Relaxed structures from a DFT study of an adlayer of CO on Si-terminated NiSi2(111)

They can include metastable forms and reference structures, such as a clean host or a free molecule. Learned potentials proposed many of the starting structures, and made any amorphous part.

A slab (CNi36OSi72), relaxed in rev-vdW-DF2 with the first 54 atoms held:
110
Lattice="11.5344 0 0 -5.7672 9.9891 0 0 0 27.5" pbc="T T F"
Si 0 2.22 6
Si 3.845 2.22 6
Si 7.69 2.22 6
Si -1.922 5.55 6
Si 1.922 5.55 6
Si 5.767 5.55 6
Si -3.845 8.879 6
Si 0 8.879 6
Si 3.845 8.879 6
Ni 1.922 1.11 6.785
Ni 5.767 1.11 6.785
Ni 9.612 1.11 6.785
Ni 0 4.44 6.785
Ni 3.845 4.44 6.785
Ni 7.69 4.44 6.785
Ni -1.922 7.769 6.785
Ni 1.922 7.769 6.785
Ni 5.767 7.769 6.785
Si 0 0 7.57
Si 3.845 0 7.57
Si 7.69 0 7.57
Si -1.922 3.33 7.57
Si 1.922 3.33 7.57
Si 5.767 3.33 7.57
Si -3.845 6.659 7.57
Si 0 6.659 7.57
Si 3.845 6.659 7.57
Si 1.922 1.11 9.139
Si 5.767 1.11 9.139
Si 9.612 1.11 9.139
Si 0 4.44 9.139
Si 3.845 4.44 9.139
Si 7.69 4.44 9.139
Si -1.922 7.769 9.139
Si 1.922 7.769 9.139
Si 5.767 7.769 9.139
Ni 0 0 9.924
Ni 3.845 0 9.924
Ni 7.69 0 9.924
Ni -1.922 3.33 9.924
Ni 1.922 3.33 9.924
Ni 5.767 3.33 9.924
Ni -3.845 6.659 9.924
Ni 0 6.659 9.924
Ni 3.845 6.659 9.924
Si 0 2.22 10.709
Si 3.845 2.22 10.709
Si 7.69 2.22 10.709
Si -1.922 5.55 10.709
Si 1.922 5.55 10.709
Si 5.767 5.55 10.709
Si -3.845 8.879 10.709
Si 0 8.879 10.709
Si 3.845 8.879 10.709
Si -1.894 3.313 12.265
Si 1.957 3.314 12.264
Si 5.798 3.305 12.274
Si -3.822 6.64 12.274
Si 0.031 6.646 12.269
Si 3.885 6.641 12.275
Si -5.736 9.968 12.275
Si -1.903 9.961 12.278
Si 1.965 9.961 12.279
Ni 0.034 2.212 13.038
Ni 1.957 5.53 13.05
Ni 3.872 2.19 13.059
Ni 7.728 2.192 13.06
Ni -1.891 5.529 13.052
Ni 5.8 5.521 13.075
Ni -3.83 8.848 13.093
Ni 3.897 8.849 13.093
Ni 0.033 8.865 13.058
Si 1.95 1.087 13.845
Si 9.656 1.088 13.845
Si 0.036 4.431 13.837
Si 3.875 4.409 13.844
Si 7.728 4.41 13.845
Si -1.885 7.746 13.847
Si 1.956 7.746 13.849
Si 5.802 1.089 13.854
Si 5.804 7.722 13.922
Si 3.892 2.174 15.44
Si 7.747 2.174 15.44
Si 0.052 2.276 15.392
Si -1.875 5.526 15.421
Si 1.98 5.529 15.421
Si 0.052 8.857 15.441
Si 5.819 5.519 15.466
Si 3.925 8.847 15.478
Si -3.82 8.852 15.476
Ni 1.954 1.095 16.144
Ni 9.687 1.094 16.143
Ni 3.889 4.391 16.143
Ni 7.75 4.391 16.145
Ni -1.881 7.749 16.146
Ni 1.983 7.751 16.149
Ni 5.821 1.076 16.16
Ni 0.053 4.46 16.153
Ni 5.822 7.704 16.327
Si 0.054 0.089 16.926
Si -1.854 3.302 16.889
Si 1.957 3.303 16.888
Si 5.819 3.291 16.875
Si -3.739 6.574 16.919
Si 3.842 6.575 16.926
Si 0.05 6.658 16.866
Si -1.882 9.973 16.918
Si 1.987 9.975 16.918
C 5.819 8.604 18.138
O 5.821 8.263 19.269

A slab (CNi36OSi72), relaxed in rev-vdW-DF2 with the first 54 atoms held:
110
Lattice="11.5344 0 0 -5.7672 9.9891 0 0 0 27.5" pbc="T T F"
Si 0 2.22 6
Si 3.845 2.22 6
Si 7.69 2.22 6
Si -1.922 5.55 6
Si 1.922 5.55 6
Si 5.767 5.55 6
Si -3.845 8.879 6
Si 0 8.879 6
Si 3.845 8.879 6
Ni 1.922 1.11 6.785
Ni 5.767 1.11 6.785
Ni 9.612 1.11 6.785
Ni 0 4.44 6.785
Ni 3.845 4.44 6.785
Ni 7.69 4.44 6.785
Ni -1.922 7.769 6.785
Ni 1.922 7.769 6.785
Ni 5.767 7.769 6.785
Si 0 0 7.57
Si 3.845 0 7.57
Si 7.69 0 7.57
Si -1.922 3.33 7.57
Si 1.922 3.33 7.57
Si 5.767 3.33 7.57
Si -3.845 6.659 7.57
Si 0 6.659 7.57
Si 3.845 6.659 7.57
Si 1.922 1.11 9.139
Si 5.767 1.11 9.139
Si 9.612 1.11 9.139
Si 0 4.44 9.139
Si 3.845 4.44 9.139
Si 7.69 4.44 9.139
Si -1.922 7.769 9.139
Si 1.922 7.769 9.139
Si 5.767 7.769 9.139
Ni 0 0 9.924
Ni 3.845 0 9.924
Ni 7.69 0 9.924
Ni -1.922 3.33 9.924
Ni 1.922 3.33 9.924
Ni 5.767 3.33 9.924
Ni -3.845 6.659 9.924
Ni 0 6.659 9.924
Ni 3.845 6.659 9.924
Si 0 2.22 10.709
Si 3.845 2.22 10.709
Si 7.69 2.22 10.709
Si -1.922 5.55 10.709
Si 1.922 5.55 10.709
Si 5.767 5.55 10.709
Si -3.845 8.879 10.709
Si 0 8.879 10.709
Si 3.845 8.879 10.709
Si -1.89 3.311 12.273
Si 1.954 3.31 12.274
Si 5.8 3.311 12.273
Si -3.813 6.64 12.274
Si 0.032 6.639 12.273
Si 3.878 6.639 12.273
Si -5.734 9.97 12.273
Si -1.89 9.969 12.273
Si 1.954 9.97 12.276
Ni 0.033 2.198 13.068
Ni 3.88 2.199 13.066
Ni 7.725 2.203 13.06
Ni -1.886 5.528 13.061
Ni 1.957 5.529 13.067
Ni 5.8 5.528 13.063
Ni -3.81 8.861 13.062
Ni 0.032 8.856 13.061
Ni 3.883 8.856 13.06
Si 5.806 1.087 13.847
Si 9.647 1.086 13.848
Si 1.96 7.749 13.847
Si 1.959 1.087 13.855
Si 0.036 4.418 13.854
Si 3.882 4.418 13.854
Si 7.727 4.424 13.853
Si -1.89 7.744 13.853
Si 5.81 7.744 13.852
Si 0.045 2.184 15.448
Si 3.904 2.184 15.447
Si 7.743 2.229 15.442
Si -1.863 5.515 15.446
Si 1.975 5.525 15.447
Si 5.814 5.513 15.445
Si 0.02 8.827 15.443
Si 3.932 8.828 15.44
Si -3.79 8.855 15.445
Ni 5.829 1.074 16.144
Ni 9.657 1.072 16.147
Ni 1.977 7.745 16.145
Ni 1.976 1.079 16.161
Ni 0.055 4.406 16.159
Ni 3.897 4.407 16.161
Ni 7.743 4.424 16.166
Ni -1.881 7.73 16.166
Ni 5.834 7.73 16.164
Si 1.975 9.957 16.84
Si -1.872 3.291 16.912
Si 1.974 3.299 16.866
Si 5.821 3.291 16.91
Si -3.792 6.629 16.876
Si 0.058 6.632 16.912
Si 3.893 6.631 16.907
Si -5.72 9.96 16.908
Si -1.863 9.961 16.91
C 1.954 9.927 18.685
O 1.948 9.901 19.839

A slab (CNi36OSi72), relaxed in rev-vdW-DF2 with the first 54 atoms held:
110
Lattice="11.5344 0 0 -5.7672 9.9891 0 0 0 27.5" pbc="T T F"
Si 0 2.22 6
Si 3.845 2.22 6
Si 7.69 2.22 6
Si -1.922 5.55 6
Si 1.922 5.55 6
Si 5.767 5.55 6
Si -3.845 8.879 6
Si 0 8.879 6
Si 3.845 8.879 6
Ni 1.922 1.11 6.785
Ni 5.767 1.11 6.785
Ni 9.612 1.11 6.785
Ni 0 4.44 6.785
Ni 3.845 4.44 6.785
Ni 7.69 4.44 6.785
Ni -1.922 7.769 6.785
Ni 1.922 7.769 6.785
Ni 5.767 7.769 6.785
Si 0 0 7.57
Si 3.845 0 7.57
Si 7.69 0 7.57
Si -1.922 3.33 7.57
Si 1.922 3.33 7.57
Si 5.767 3.33 7.57
Si -3.845 6.659 7.57
Si 0 6.659 7.57
Si 3.845 6.659 7.57
Si 1.922 1.11 9.139
Si 5.767 1.11 9.139
Si 9.612 1.11 9.139
Si 0 4.44 9.139
Si 3.845 4.44 9.139
Si 7.69 4.44 9.139
Si -1.922 7.769 9.139
Si 1.922 7.769 9.139
Si 5.767 7.769 9.139
Ni 0 0 9.924
Ni 3.845 0 9.924
Ni 7.69 0 9.924
Ni -1.922 3.33 9.924
Ni 1.922 3.33 9.924
Ni 5.767 3.33 9.924
Ni -3.845 6.659 9.924
Ni 0 6.659 9.924
Ni 3.845 6.659 9.924
Si 0 2.22 10.709
Si 3.845 2.22 10.709
Si 7.69 2.22 10.709
Si -1.922 5.55 10.709
Si 1.922 5.55 10.709
Si 5.767 5.55 10.709
Si -3.845 8.879 10.709
Si 0 8.879 10.709
Si 3.845 8.879 10.709
Si -1.89 3.311 12.273
Si 1.955 3.311 12.273
Si 5.799 3.312 12.274
Si -3.812 6.64 12.273
Si 0.032 6.641 12.274
Si 3.877 6.64 12.273
Si -5.735 9.97 12.276
Si -1.889 9.97 12.273
Si 1.954 9.97 12.273
Ni 0.035 2.203 13.06
Ni 3.879 2.199 13.067
Ni 7.725 2.2 13.065
Ni -1.889 5.528 13.063
Ni 1.959 5.528 13.061
Ni 5.802 5.531 13.067
Ni -3.806 8.857 13.06
Ni 0.035 8.861 13.062
Ni 3.876 8.857 13.06
Si 1.958 1.087 13.847
Si 9.651 1.088 13.846
Si 5.805 7.751 13.848
Si 5.804 1.088 13.854
Si 0.037 4.424 13.854
Si 3.881 4.419 13.854
Si 7.727 4.419 13.855
Si -1.88 7.745 13.852
Si 1.954 7.745 13.853
Si 0.054 2.228 15.443
Si 3.891 2.186 15.447
Si 7.749 2.186 15.446
Si -1.875 5.514 15.445
Si 1.982 5.515 15.446
Si 5.82 5.528 15.448
Si -3.756 8.829 15.44
Si 3.864 8.829 15.442
Si 0.055 8.856 15.445
Ni 1.969 1.074 16.146
Ni 9.672 1.075 16.143
Ni 5.822 7.749 16.147
Ni 5.821 1.081 16.161
Ni 0.054 4.423 16.166
Ni 3.9 4.409 16.159
Ni 7.742 4.409 16.161
Ni -1.855 7.731 16.164
Ni 1.963 7.731 16.166
Si -5.714 9.959 16.839
Si -1.87 3.293 16.91
Si 1.974 3.293 16.912
Si 5.819 3.3 16.866
Si -3.796 6.633 16.908
Si 0.053 6.629 16.877
Si 3.903 6.635 16.912
Si -1.874 9.961 16.908
Si 1.981 9.962 16.91
C 0.036 0.005 18.685
O 0.032 0.026 19.839

A slab (CNi36OSi72), relaxed in rev-vdW-DF2 with the first 54 atoms held:
110
Lattice="11.5344 0 0 -5.7672 9.9891 0 0 0 27.5" pbc="T T F"
Si 0 2.22 6
Si 3.845 2.22 6
Si 7.69 2.22 6
Si -1.922 5.55 6
Si 1.922 5.55 6
Si 5.767 5.55 6
Si -3.845 8.879 6
Si 0 8.879 6
Si 3.845 8.879 6
Ni 1.922 1.11 6.785
Ni 5.767 1.11 6.785
Ni 9.612 1.11 6.785
Ni 0 4.44 6.785
Ni 3.845 4.44 6.785
Ni 7.69 4.44 6.785
Ni -1.922 7.769 6.785
Ni 1.922 7.769 6.785
Ni 5.767 7.769 6.785
Si 0 0 7.57
Si 3.845 0 7.57
Si 7.69 0 7.57
Si -1.922 3.33 7.57
Si 1.922 3.33 7.57
Si 5.767 3.33 7.57
Si -3.845 6.659 7.57
Si 0 6.659 7.57
Si 3.845 6.659 7.57
Si 1.922 1.11 9.139
Si 5.767 1.11 9.139
Si 9.612 1.11 9.139
Si 0 4.44 9.139
Si 3.845 4.44 9.139
Si 7.69 4.44 9.139
Si -1.922 7.769 9.139
Si 1.922 7.769 9.139
Si 5.767 7.769 9.139
Ni 0 0 9.924
Ni 3.845 0 9.924
Ni 7.69 0 9.924
Ni -1.922 3.33 9.924
Ni 1.922 3.33 9.924
Ni 5.767 3.33 9.924
Ni -3.845 6.659 9.924
Ni 0 6.659 9.924
Ni 3.845 6.659 9.924
Si 0 2.22 10.709
Si 3.845 2.22 10.709
Si 7.69 2.22 10.709
Si -1.922 5.55 10.709
Si 1.922 5.55 10.709
Si 5.767 5.55 10.709
Si -3.845 8.879 10.709
Si 0 8.879 10.709
Si 3.845 8.879 10.709
Si 7.738 0.004 12.277
Si 1.951 3.31 12.283
Si 5.795 3.314 12.28
Si 9.632 3.286 12.277
Si -3.826 6.632 12.269
Si 0.046 6.633 12.276
Si 3.876 6.644 12.283
Si -5.763 9.987 12.269
Si -1.89 9.986 12.269
Ni -1.892 5.479 13.023
Ni -3.86 8.888 13.014
Ni 0.076 8.888 13.023
Ni 0.032 2.203 13.092
Ni 3.877 2.2 13.069
Ni 7.702 2.213 13.118
Ni 1.963 5.526 13.061
Ni 5.801 5.532 13.069
Ni 3.875 8.86 13.092
Si -1.893 7.752 13.586
Si 1.956 1.094 13.883
Si 5.787 1.091 13.916
Si 9.634 1.097 13.892
Si 0.038 4.425 13.878
Si 3.886 4.416 13.877
Si 7.715 4.432 13.916
Si 1.954 7.744 13.878
Si 5.798 7.748 13.883
Si -1.872 5.48 15.409
Si -3.813 8.861 15.369
Si 0.085 8.87 15.409
Si 0.06 2.184 15.486
Si 3.889 2.2 15.469
Si 7.705 2.211 15.521
Si 1.998 5.506 15.456
Si 5.807 5.521 15.469
Si 3.906 8.845 15.486
Ni -1.847 7.726 15.752
Ni 1.996 1.04 16.206
Ni 9.644 1.091 16.193
Ni 0.064 4.427 16.197
Ni 3.898 4.409 16.178
Ni 1.965 7.72 16.197
Ni 5.865 7.74 16.206
Ni 5.764 1.042 16.259
Ni 7.746 4.476 16.259
Si -1.866 3.326 16.932
Si 1.976 3.285 16.923
Si 5.808 3.306 16.945
Si 3.91 6.635 16.923
Si -0.047 6.687 16.902
Si 1.954 9.942 16.932
Si -5.716 9.96 16.939
Si -3.625 6.811 17.053
Si -1.944 9.723 17.053
C -2.082 7.862 17.712
O -0.975 7.222 18.291

A slab (C4Ni36O4Si72), relaxed in rev-vdW-DF2 with the first 54 atoms held:
116
Lattice="11.5344 0 0 -5.7672 9.9891 0 0 0 27.5" pbc="T T F"
Si 0 2.22 6
Si 3.845 2.22 6
Si 7.69 2.22 6
Si -1.922 5.55 6
Si 1.922 5.55 6
Si 5.767 5.55 6
Si -3.845 8.879 6
Si 0 8.879 6
Si 3.845 8.879 6
Ni 1.922 1.11 6.785
Ni 5.767 1.11 6.785
Ni 9.612 1.11 6.785
Ni 0 4.44 6.785
Ni 3.845 4.44 6.785
Ni 7.69 4.44 6.785
Ni -1.922 7.769 6.785
Ni 1.922 7.769 6.785
Ni 5.767 7.769 6.785
Si 0 0 7.57
Si 3.845 0 7.57
Si 7.69 0 7.57
Si -1.922 3.33 7.57
Si 1.922 3.33 7.57
Si 5.767 3.33 7.57
Si -3.845 6.659 7.57
Si 0 6.659 7.57
Si 3.845 6.659 7.57
Si 1.922 1.11 9.139
Si 5.767 1.11 9.139
Si 9.612 1.11 9.139
Si 0 4.44 9.139
Si 3.845 4.44 9.139
Si 7.69 4.44 9.139
Si -1.922 7.769 9.139
Si 1.922 7.769 9.139
Si 5.767 7.769 9.139
Ni 0 0 9.924
Ni 3.845 0 9.924
Ni 7.69 0 9.924
Ni -1.922 3.33 9.924
Ni 1.922 3.33 9.924
Ni 5.767 3.33 9.924
Ni -3.845 6.659 9.924
Ni 0 6.659 9.924
Ni 3.845 6.659 9.924
Si 0 2.22 10.709
Si 3.845 2.22 10.709
Si 7.69 2.22 10.709
Si -1.922 5.55 10.709
Si 1.922 5.55 10.709
Si 5.767 5.55 10.709
Si -3.845 8.879 10.709
Si 0 8.879 10.709
Si 3.845 8.879 10.709
Si 7.759 0.018 12.284
Si -1.9 3.318 12.273
Si 1.951 3.305 12.276
Si 5.789 3.307 12.277
Si -3.83 6.645 12.271
Si 0.056 6.642 12.271
Si 3.89 6.635 12.28
Si -5.759 9.988 12.275
Si -1.884 9.97 12.271
Ni -1.886 5.529 13.027
Ni -3.852 8.888 13.018
Ni 0.108 8.886 13.019
Ni 0.026 2.222 13.07
Ni 3.87 2.174 13.054
Ni 7.711 2.241 13.111
Ni 1.969 5.521 13.06
Ni 5.807 5.519 13.076
Ni 3.882 8.838 13.11
Si -1.883 7.784 13.649
Si 1.934 1.099 13.911
Si 5.799 1.094 13.901
Si 9.649 1.092 13.854
Si 0.035 4.435 13.863
Si 3.887 4.386 13.853
Si 7.744 4.466 13.915
Si 1.986 7.713 13.913
Si 5.832 7.744 13.906
Si 2.028 5.499 15.448
Si 5.803 5.496 15.447
Si -1.879 5.56 15.398
Si 0.191 8.831 15.351
Si -3.818 8.911 15.411
Si 3.833 2.077 15.456
Si 0.025 2.229 15.466
Si 7.71 2.316 15.479
Si 3.891 8.823 15.493
Ni -1.833 7.866 15.838
Ni 9.629 1.105 16.142
Ni 3.922 4.335 16.135
Ni 5.826 0.996 16.244
Ni 0.035 4.484 16.174
Ni 5.856 7.71 16.226
Ni 1.883 1.092 16.308
Ni 7.767 4.534 16.339
Ni 1.976 7.67 16.354
Si 7.768 0.069 16.95
Si 1.955 3.363 16.933
Si 5.738 9.929 16.944
Si 5.737 3.206 16.967
Si -1.826 3.318 16.968
Si 3.967 6.525 16.984
Si -0.069 6.683 16.985
Si -3.62 6.796 16.959
Si -1.388 9.581 17.416
C -1.47 7.72 17.814
C 2.723 0.526 18.011
C 6.974 4.161 18.118
C 2.004 8.556 18.148
O -2.63 7.126 18.354
O 2.411 0.719 19.142
O 7.16 4.46 19.245
O 2.06 8.238 19.282

A slab (C4Ni36O4Si72), relaxed in rev-vdW-DF2 with the first 54 atoms held:
116
Lattice="11.5344 0 0 -5.7672 9.9891 0 0 0 27.5" pbc="T T F"
Si 0 2.22 6
Si 3.845 2.22 6
Si 7.69 2.22 6
Si -1.922 5.55 6
Si 1.922 5.55 6
Si 5.767 5.55 6
Si -3.845 8.879 6
Si 0 8.879 6
Si 3.845 8.879 6
Ni 1.922 1.11 6.785
Ni 5.767 1.11 6.785
Ni 9.612 1.11 6.785
Ni 0 4.44 6.785
Ni 3.845 4.44 6.785
Ni 7.69 4.44 6.785
Ni -1.922 7.769 6.785
Ni 1.922 7.769 6.785
Ni 5.767 7.769 6.785
Si 0 0 7.57
Si 3.845 0 7.57
Si 7.69 0 7.57
Si -1.922 3.33 7.57
Si 1.922 3.33 7.57
Si 5.767 3.33 7.57
Si -3.845 6.659 7.57
Si 0 6.659 7.57
Si 3.845 6.659 7.57
Si 1.922 1.11 9.139
Si 5.767 1.11 9.139
Si 9.612 1.11 9.139
Si 0 4.44 9.139
Si 3.845 4.44 9.139
Si 7.69 4.44 9.139
Si -1.922 7.769 9.139
Si 1.922 7.769 9.139
Si 5.767 7.769 9.139
Ni 0 0 9.924
Ni 3.845 0 9.924
Ni 7.69 0 9.924
Ni -1.922 3.33 9.924
Ni 1.922 3.33 9.924
Ni 5.767 3.33 9.924
Ni -3.845 6.659 9.924
Ni 0 6.659 9.924
Ni 3.845 6.659 9.924
Si 0 2.22 10.709
Si 3.845 2.22 10.709
Si 7.69 2.22 10.709
Si -1.922 5.55 10.709
Si 1.922 5.55 10.709
Si 5.767 5.55 10.709
Si -3.845 8.879 10.709
Si 0 8.879 10.709
Si 3.845 8.879 10.709
Si -1.9 3.311 12.274
Si 1.962 3.321 12.269
Si 5.797 3.307 12.279
Si -3.819 6.638 12.274
Si 0.031 6.643 12.27
Si 3.886 6.644 12.282
Si -5.735 9.976 12.275
Si -1.906 9.964 12.288
Si 1.959 9.958 12.281
Ni 0.043 2.215 13.031
Ni -1.893 5.534 13.049
Ni 0.031 8.856 13.048
Ni 3.871 2.201 13.05
Ni 7.716 2.181 13.054
Ni 1.953 5.535 13.05
Ni 5.812 5.526 13.068
Ni -3.843 8.841 13.091
Ni 3.9 8.863 13.085
Si 1.954 1.087 13.831
Si 0.029 4.434 13.834
Si 3.876 4.422 13.839
Si 1.958 7.749 13.837
Si -1.888 7.751 13.839
Si 5.789 1.081 13.856
Si 9.657 1.105 13.851
Si 7.735 4.403 13.851
Si 5.788 7.718 13.939
Si 3.88 2.227 15.44
Si 7.689 2.155 15.446
Si 0.08 2.269 15.39
Si 1.943 5.516 15.438
Si -1.877 5.564 15.431
Si 0.082 8.831 15.438
Si 5.858 5.491 15.47
Si -3.864 8.822 15.474
Si 3.914 8.909 15.468
Ni 1.952 1.081 16.125
Ni 9.677 1.127 16.146
Ni 3.891 4.412 16.126
Ni 7.759 4.378 16.146
Ni 0.036 4.451 16.137
Ni -1.894 7.768 16.131
Ni 2 7.759 16.127
Ni 5.783 1.063 16.155
Ni 5.794 7.697 16.36
Si -1.893 9.969 16.838
Si 0.042 0.115 16.928
Si -1.861 3.319 16.872
Si 3.846 6.591 16.856
Si 1.956 3.31 16.965
Si 5.81 3.287 16.954
Si -3.727 6.565 16.989
Si 0.051 6.662 16.953
Si 1.974 9.981 16.976
C 5.846 8.616 18.141
C -1.726 3.409 18.71
C 3.583 6.428 18.678
C -2.086 9.898 18.669
O 5.875 8.331 19.29
O 3.431 6.295 19.811
O -2.168 9.869 19.82
O -1.642 3.444 19.861

A slab (C4Ni36O4Si72), relaxed in rev-vdW-DF2 with the first 54 atoms held:
116
Lattice="11.5344 0 0 -5.7672 9.9891 0 0 0 27.5" pbc="T T F"
Si 0 2.22 6
Si 3.845 2.22 6
Si 7.69 2.22 6
Si -1.922 5.55 6
Si 1.922 5.55 6
Si 5.767 5.55 6
Si -3.845 8.879 6
Si 0 8.879 6
Si 3.845 8.879 6
Ni 1.922 1.11 6.785
Ni 5.767 1.11 6.785
Ni 9.612 1.11 6.785
Ni 0 4.44 6.785
Ni 3.845 4.44 6.785
Ni 7.69 4.44 6.785
Ni -1.922 7.769 6.785
Ni 1.922 7.769 6.785
Ni 5.767 7.769 6.785
Si 0 0 7.57
Si 3.845 0 7.57
Si 7.69 0 7.57
Si -1.922 3.33 7.57
Si 1.922 3.33 7.57
Si 5.767 3.33 7.57
Si -3.845 6.659 7.57
Si 0 6.659 7.57
Si 3.845 6.659 7.57
Si 1.922 1.11 9.139
Si 5.767 1.11 9.139
Si 9.612 1.11 9.139
Si 0 4.44 9.139
Si 3.845 4.44 9.139
Si 7.69 4.44 9.139
Si -1.922 7.769 9.139
Si 1.922 7.769 9.139
Si 5.767 7.769 9.139
Ni 0 0 9.924
Ni 3.845 0 9.924
Ni 7.69 0 9.924
Ni -1.922 3.33 9.924
Ni 1.922 3.33 9.924
Ni 5.767 3.33 9.924
Ni -3.845 6.659 9.924
Ni 0 6.659 9.924
Ni 3.845 6.659 9.924
Si 0 2.22 10.709
Si 3.845 2.22 10.709
Si 7.69 2.22 10.709
Si -1.922 5.55 10.709
Si 1.922 5.55 10.709
Si 5.767 5.55 10.709
Si -3.845 8.879 10.709
Si 0 8.879 10.709
Si 3.845 8.879 10.709
Si 0.015 -0.001 12.279
Si 7.76 0.005 12.273
Si -1.896 3.309 12.268
Si 1.957 3.289 12.283
Si 5.79 3.306 12.28
Si -3.838 6.647 12.273
Si 0.052 6.63 12.268
Si 3.876 6.633 12.277
Si -1.876 9.967 12.281
Ni -1.893 5.526 13.012
Ni -3.85 8.887 13.029
Ni 0.121 8.86 13.036
Ni 0.024 2.213 13.076
Ni 3.883 2.171 13.082
Ni 7.715 2.215 13.079
Ni 1.959 5.507 13.058
Ni 5.789 5.524 13.061
Ni 3.885 8.84 13.107
Si -1.884 7.774 13.658
Si 1.944 1.103 13.929
Si 5.81 1.083 13.902
Si 9.647 1.097 13.865
Si 0.02 4.429 13.86
Si 3.888 4.382 13.861
Si 7.736 4.447 13.852
Si 2.002 7.696 13.932
Si 5.831 7.736 13.904
Si 1.996 5.465 15.437
Si 5.822 5.49 15.447
Si -1.876 5.553 15.375
Si 0.202 8.817 15.368
Si -3.805 8.897 15.427
Si 3.91 2.109 15.516
Si 0.049 2.226 15.479
Si 7.727 2.28 15.45
Si 3.905 8.888 15.474
Ni -1.828 7.842 15.849
Ni 3.921 4.345 16.142
Ni 5.853 0.987 16.249
Ni 9.66 1.123 16.166
Ni 0.02 4.476 16.187
Ni 7.756 4.492 16.184
Ni 5.853 7.718 16.217
Ni 1.922 1.098 16.307
Ni 2.01 7.645 16.375
Si 7.795 0.073 16.943
Si -1.884 3.344 16.936
Si 3.969 6.547 16.889
Si 5.852 3.293 16.971
Si 1.954 3.369 16.952
Si -3.63 6.718 16.971
Si -0.058 6.664 16.993
Si 5.771 9.931 16.963
Si -1.38 9.554 17.413
C -1.467 7.686 17.82
C 2.763 0.538 18.006
C 2.012 8.566 18.147
O -2.612 7.073 18.357
C 4.103 6.162 18.696
O 2.47 0.772 19.136
O 2.063 8.284 19.296
O 4.172 5.948 19.824

A slab (C4Ni36O4Si72), relaxed in rev-vdW-DF2 with the first 54 atoms held:
116
Lattice="11.5344 0 0 -5.7672 9.9891 0 0 0 27.5" pbc="T T F"
Si 0 2.22 6
Si 3.845 2.22 6
Si 7.69 2.22 6
Si -1.922 5.55 6
Si 1.922 5.55 6
Si 5.767 5.55 6
Si -3.845 8.879 6
Si 0 8.879 6
Si 3.845 8.879 6
Ni 1.922 1.11 6.785
Ni 5.767 1.11 6.785
Ni 9.612 1.11 6.785
Ni 0 4.44 6.785
Ni 3.845 4.44 6.785
Ni 7.69 4.44 6.785
Ni -1.922 7.769 6.785
Ni 1.922 7.769 6.785
Ni 5.767 7.769 6.785
Si 0 0 7.57
Si 3.845 0 7.57
Si 7.69 0 7.57
Si -1.922 3.33 7.57
Si 1.922 3.33 7.57
Si 5.767 3.33 7.57
Si -3.845 6.659 7.57
Si 0 6.659 7.57
Si 3.845 6.659 7.57
Si 1.922 1.11 9.139
Si 5.767 1.11 9.139
Si 9.612 1.11 9.139
Si 0 4.44 9.139
Si 3.845 4.44 9.139
Si 7.69 4.44 9.139
Si -1.922 7.769 9.139
Si 1.922 7.769 9.139
Si 5.767 7.769 9.139
Ni 0 0 9.924
Ni 3.845 0 9.924
Ni 7.69 0 9.924
Ni -1.922 3.33 9.924
Ni 1.922 3.33 9.924
Ni 5.767 3.33 9.924
Ni -3.845 6.659 9.924
Ni 0 6.659 9.924
Ni 3.845 6.659 9.924
Si 0 2.22 10.709
Si 3.845 2.22 10.709
Si 7.69 2.22 10.709
Si -1.922 5.55 10.709
Si 1.922 5.55 10.709
Si 5.767 5.55 10.709
Si -3.845 8.879 10.709
Si 0 8.879 10.709
Si 3.845 8.879 10.709
Si -1.905 3.319 12.268
Si 1.951 3.307 12.273
Si 5.787 3.3 12.282
Si 0.025 6.644 12.265
Si 3.889 6.639 12.278
Si -3.828 6.656 12.284
Si -5.734 9.978 12.275
Si -1.908 9.96 12.283
Si 1.965 9.965 12.273
Ni 0.023 2.212 13.039
Ni -1.901 5.544 13.049
Ni 1.949 5.534 13.037
Ni 0.035 8.86 13.04
Ni 3.854 2.177 13.081
Ni 7.717 2.192 13.057
Ni 5.807 5.516 13.065
Ni -3.839 8.874 13.139
Ni 3.901 8.854 13.075
Si 5.803 1.083 13.845
Si 9.642 1.092 13.84
Si 0.021 4.437 13.81
Si 3.871 4.415 13.819
Si 7.732 4.408 13.847
Si 1.966 7.748 13.81
Si -1.887 7.757 13.844
Si 1.926 1.112 13.927
Si 5.793 7.713 13.929
Si 7.723 2.191 15.448
Si 0.004 2.271 15.398
Si 1.946 5.545 15.402
Si -1.895 5.554 15.427
Si 0.114 8.815 15.401
Si 3.919 8.894 15.445
Si 3.921 2.141 15.451
Si 5.852 5.487 15.457
Si -3.828 8.872 15.505
Ni 3.882 4.378 16.098
Ni 0.025 4.473 16.11
Ni 2.02 7.742 16.116
Ni -1.879 7.776 16.145
Ni 5.833 1.051 16.155
Ni 9.653 1.113 16.153
Ni 7.752 4.394 16.155
Ni 1.915 1.142 16.326
Ni 5.806 7.688 16.335
Si 1.944 3.386 16.839
Si 3.857 6.566 16.841
Si -0.017 0.078 16.916
Si -1.865 3.322 16.912
Si 0.065 6.667 16.933
Si -1.766 9.918 16.912
Si 1.98 9.956 16.938
Si 5.814 3.283 16.952
Si -3.727 6.578 16.974
C 2.729 0.651 18.139
C 5.816 8.606 18.141
C 1.776 3.692 18.646
C 3.582 6.403 18.657
O 2.45 0.767 19.282
O 5.855 8.315 19.286
O 1.658 3.792 19.789
O 3.48 6.336 19.803
